Relaxed point defects in Ni3Lu (P-4m2)

Each is one defect in a periodic cell, named by the atoms that it adds and removes. Nearby atoms may have rearranged, and its site needn't be the most stable one. Unless it was free, the lattice is the bulk crystal's, which may come from another functional.

One Ni vacancy (Lu12Ni35, net moment 8.4 μB), relaxed in r2SCAN:
47
Lattice="-9.675 0 0 0 -9.675 0 4.8375 4.8375 6.9268" pbc="T T T"
Ni -4.837 -4.837 0
Ni -4.837 0 0.135
Ni -6.035 -7.283 0.875
Ni -3.64 -7.283 0.875
Ni -8.469 -7.198 0.927
Ni -1.206 -7.198 0.927
Ni -8.469 -2.477 0.927
Ni -1.206 -2.477 0.927
Ni -6.035 -2.392 0.875
Ni -3.64 -2.392 0.875
Lu -7.403 0 1.446
Lu -2.272 0 1.446
Lu -7.252 -4.837 1.529
Lu -2.423 -4.837 1.529
Ni -4.837 -6.038 2.563
Ni 0 -6.032 2.6
Ni -4.837 -3.637 2.563
Ni 0 -3.643 2.6
Ni -4.837 -1.172 2.56
Ni -4.837 1.172 2.56
Ni 0 -1.238 2.664
Ni 0 1.238 2.664
Lu -7.217 -2.38 3.463
Lu -2.458 -2.38 3.463
Lu -7.217 2.38 3.463
Lu -2.458 2.38 3.463
Ni -6.075 -4.837 4.263
Ni -3.6 -4.837 4.263
Ni -1.194 -4.837 4.326
Ni 1.194 -4.837 4.326
Ni -6.009 0 4.367
Ni -3.666 0 4.367
Ni -1.2 0 4.363
Ni 1.2 0 4.363
Lu 0 -2.414 5.398
Lu 0 2.414 5.398
Lu -4.837 -2.565 5.481
Lu -4.837 2.565 5.481
Ni -2.361 -3.632 6
Ni 2.361 -3.632 6
Ni -2.361 3.632 6
Ni 2.361 3.632 6
Ni -2.445 -1.198 6.052
Ni 2.445 -1.198 6.052
Ni -2.445 1.198 6.052
Ni 2.445 1.198 6.052
Ni -4.837 0 6.792
